Relaxed surfaces of ScHf2N3 (P-3m1)

Miller indices refer to the conventional cell with roughly a = 3.2 Å, c = 7.8 Å. A slab's termination, or an adsorbate's site, needn't be the most stable one. Unless it was free, the lattice is the bulk crystal's, which may come from another functional.

A (10-12) slab with H added as an adsorbate (1 H, 16 Hf, 24 N and 8 Sc atoms), relaxed in r2SCAN with the first 24 atoms held:
49
Lattice="6.3843 0 0 0 9.5794 0 0 0 21.7943" pbc="T T F"
N 1.596 1.601 6.224
N 4.788 1.601 6.224
N 1.596 4.74 6.248
N 4.788 4.74 6.248
Sc 0 6.369 6.336
Sc 3.192 6.369 6.336
N 1.596 8.024 6.274
N 4.788 8.024 6.274
Hf 0 0.001 6.366
Hf 3.192 0.001 6.366
Hf 0 3.21 6.375
Hf 3.192 3.21 6.375
N 0 3.19 8.444
N 3.192 3.19 8.444
N 0 6.388 8.443
N 3.192 6.388 8.443
N 0 9.578 8.418
N 3.192 9.578 8.418
Hf 1.596 1.6 8.584
Hf 4.788 1.6 8.584
Sc 1.596 4.817 8.574
Sc 4.788 4.817 8.574
Hf 1.596 7.95 8.583
Hf 4.788 7.95 8.583
Hf 0.017 0.016 10.731
Hf 3.175 0.016 10.731
Sc -0.001 3.174 10.718
Sc 3.193 3.174 10.718
Hf 0.017 6.409 10.718
Hf 3.176 6.409 10.718
N 4.788 1.588 10.848
N 1.596 1.594 10.857
N 1.596 4.808 10.859
N 4.788 4.812 10.857
N 1.596 7.986 10.879
N 4.788 7.987 10.895
Hf 1.596 4.78 12.928
Hf 4.788 4.776 12.917
Sc 1.596 1.619 12.972
Sc 4.788 1.617 12.957
N 0.001 3.253 13.037
N 3.191 3.253 13.037
N 3.2 6.379 13.026
N 6.377 6.379 13.026
Hf 4.788 7.997 12.953
N 3.201 9.552 12.99
N 6.376 9.552 12.99
Hf 1.596 8.001 13.17
H 1.596 7.978 15.08

A (10-12) slab with H added as an adsorbate (1 H, 16 Hf, 24 N and 8 Sc atoms), relaxed in r2SCAN with the first 24 atoms held:
49
Lattice="6.3843 0 0 0 9.5794 0 0 0 21.7943" pbc="T T F"
N 1.596 1.601 6.224
N 4.788 1.601 6.224
N 1.596 4.74 6.248
N 4.788 4.74 6.248
Sc 0 6.369 6.336
Sc 3.192 6.369 6.336
N 1.596 8.024 6.274
N 4.788 8.024 6.274
Hf 0 0.001 6.366
Hf 3.192 0.001 6.366
Hf 0 3.21 6.375
Hf 3.192 3.21 6.375
N 0 3.19 8.444
N 3.192 3.19 8.444
N 0 6.388 8.443
N 3.192 6.388 8.443
N 0 9.578 8.418
N 3.192 9.578 8.418
Hf 1.596 1.6 8.584
Hf 4.788 1.6 8.584
Sc 1.596 4.817 8.574
Sc 4.788 4.817 8.574
Hf 1.596 7.95 8.583
Hf 4.788 7.95 8.583
Hf 0 0.032 10.729
Hf 3.192 0.004 10.738
Sc 0 3.173 10.708
Sc 3.192 3.174 10.712
Hf 0 6.401 10.717
Hf 3.192 6.421 10.722
N 1.603 1.593 10.843
N 4.782 1.593 10.843
N 1.6 4.807 10.847
N 4.784 4.807 10.847
N 1.598 7.986 10.946
N 4.786 7.986 10.946
N 0 0.055 12.895
Hf 1.597 4.773 12.91
Hf 4.788 4.773 12.91
N 0 6.305 12.923
Sc 1.594 1.621 12.952
Sc 4.79 1.621 12.952
N 0 3.252 13.033
N 3.192 3.25 13.027
N 3.192 6.387 13.088
Hf 1.537 8.003 13.086
Hf 4.848 8.003 13.086
N 3.192 9.542 13.052
H 0 7.974 14.672

A (10-12) slab with N added as an adsorbate (16 Hf, 25 N and 8 Sc atoms), relaxed in r2SCAN with the first 24 atoms held:
49
Lattice="6.3843 0 0 0 9.5794 0 0 0 21.7943" pbc="T T F"
N 1.596 1.601 6.224
N 4.788 1.601 6.224
N 1.596 4.74 6.248
N 4.788 4.74 6.248
Sc 0 6.369 6.336
Sc 3.192 6.369 6.336
N 1.596 8.024 6.274
N 4.788 8.024 6.274
Hf 0 0.001 6.366
Hf 3.192 0.001 6.366
Hf 0 3.21 6.375
Hf 3.192 3.21 6.375
N 0 3.19 8.444
N 3.192 3.19 8.444
N 0 6.388 8.443
N 3.192 6.388 8.443
N 0 9.578 8.418
N 3.192 9.578 8.418
Hf 1.596 1.6 8.584
Hf 4.788 1.6 8.584
Sc 1.596 4.817 8.574
Sc 4.788 4.817 8.574
Hf 1.596 7.95 8.583
Hf 4.788 7.95 8.583
Sc -0.001 3.166 10.714
Sc 3.192 3.169 10.718
Hf -0.001 6.439 10.746
N 1.603 1.589 10.826
N 4.781 1.589 10.826
N 1.601 4.805 10.836
N 4.782 4.804 10.836
Hf 3.192 6.444 10.755
Hf 3.192 9.549 10.793
Hf 0 9.571 10.764
N 1.602 7.983 10.925
N 4.781 7.983 10.925
N 6.384 0.146 12.839
Hf 1.594 4.762 12.907
Hf 4.787 4.762 12.906
N 6.383 6.221 12.866
Sc 1.592 1.613 12.957
Sc 4.791 1.613 12.957
N 0 3.249 13.022
N 3.191 3.248 13.005
N 3.19 6.356 13.11
N 3.192 9.564 13.082
Hf 1.467 8.007 13.34
Hf 4.915 8.007 13.341
N 6.383 7.983 14.681

A (10-12) slab with N added as an adsorbate (16 Hf, 25 N and 8 Sc atoms), relaxed in r2SCAN with the first 24 atoms held:
49
Lattice="6.3843 0 0 0 9.5794 0 0 0 21.7943" pbc="T T F"
N 1.596 1.601 6.224
N 4.788 1.601 6.224
N 1.596 4.74 6.248
N 4.788 4.74 6.248
Sc 0 6.369 6.336
Sc 3.192 6.369 6.336
N 1.596 8.024 6.274
N 4.788 8.024 6.274
Hf 0 0.001 6.366
Hf 3.192 0.001 6.366
Hf 0 3.21 6.375
Hf 3.192 3.21 6.375
N 0 3.19 8.444
N 3.192 3.19 8.444
N 0 6.388 8.443
N 3.192 6.388 8.443
N 0 9.578 8.418
N 3.192 9.578 8.418
Hf 1.596 1.6 8.584
Hf 4.788 1.6 8.584
Sc 1.596 4.817 8.574
Sc 4.788 4.817 8.574
Hf 1.596 7.95 8.583
Hf 4.788 7.95 8.583
Hf 0 0.04 10.707
Hf 3.192 0.035 10.699
Sc 0 3.211 10.741
Sc 3.192 3.196 10.74
Hf 0 6.376 10.713
Hf 3.192 6.37 10.71
N 1.599 1.591 10.854
N 4.786 1.591 10.854
N 1.605 4.817 10.867
N 4.78 4.818 10.867
N 1.59 7.987 10.881
N 4.795 7.987 10.881
N 0.001 3.157 12.853
Hf 1.595 7.995 12.928
Hf 4.791 7.995 12.928
Sc 1.614 1.595 12.972
Sc 4.771 1.595 12.972
N 3.193 3.247 13.039
Hf 1.576 4.769 13.04
Hf 4.809 4.769 13.04
N 0.001 6.448 12.997
N 0.001 9.546 13.021
N 3.193 9.549 13.022
N 3.193 6.377 13.09
N 0.001 3.779 14.19

A (10-12) slab (16 Hf, 24 N and 8 Sc atoms), relaxed in r2SCAN with the first 24 atoms held:
48
Lattice="6.3843 0 0 0 9.5794 0 0 0 21.7943" pbc="T T F"
N 1.596 1.601 6.224
N 4.788 1.601 6.224
N 1.596 4.74 6.248
N 4.788 4.74 6.248
Sc 0 6.369 6.336
Sc 3.192 6.369 6.336
N 1.596 8.024 6.274
N 4.788 8.024 6.274
Hf 0 0.001 6.366
Hf 3.192 0.001 6.366
Hf 0 3.21 6.375
Hf 3.192 3.21 6.375
N 0 3.19 8.444
N 3.192 3.19 8.444
N 0 6.388 8.443
N 3.192 6.388 8.443
N 0 9.578 8.418
N 3.192 9.578 8.418
Hf 1.596 1.6 8.584
Hf 4.788 1.6 8.584
Sc 1.596 4.817 8.574
Sc 4.788 4.817 8.574
Hf 1.596 7.95 8.583
Hf 4.788 7.95 8.583
Hf 0 0.037 10.707
Hf 3.192 0.037 10.707
Sc 0 3.173 10.718
Sc 3.192 3.173 10.718
Hf 0 6.39 10.707
Hf 3.192 6.39 10.707
N 1.596 1.6 10.851
N 4.788 1.6 10.851
N 1.596 4.8 10.852
N 4.788 4.8 10.852
N 1.596 7.989 10.875
N 4.788 7.989 10.875
Hf 1.596 4.78 12.92
Hf 4.788 4.78 12.92
Hf 1.596 7.991 12.926
Hf 4.788 7.991 12.926
Sc 1.596 1.615 12.958
Sc 4.788 1.615 12.958
N 0 3.252 13.048
N 3.192 3.252 13.048
N 0 9.546 13.027
N 3.192 9.546 13.026
N 0 6.387 13.073
N 3.192 6.387 13.073
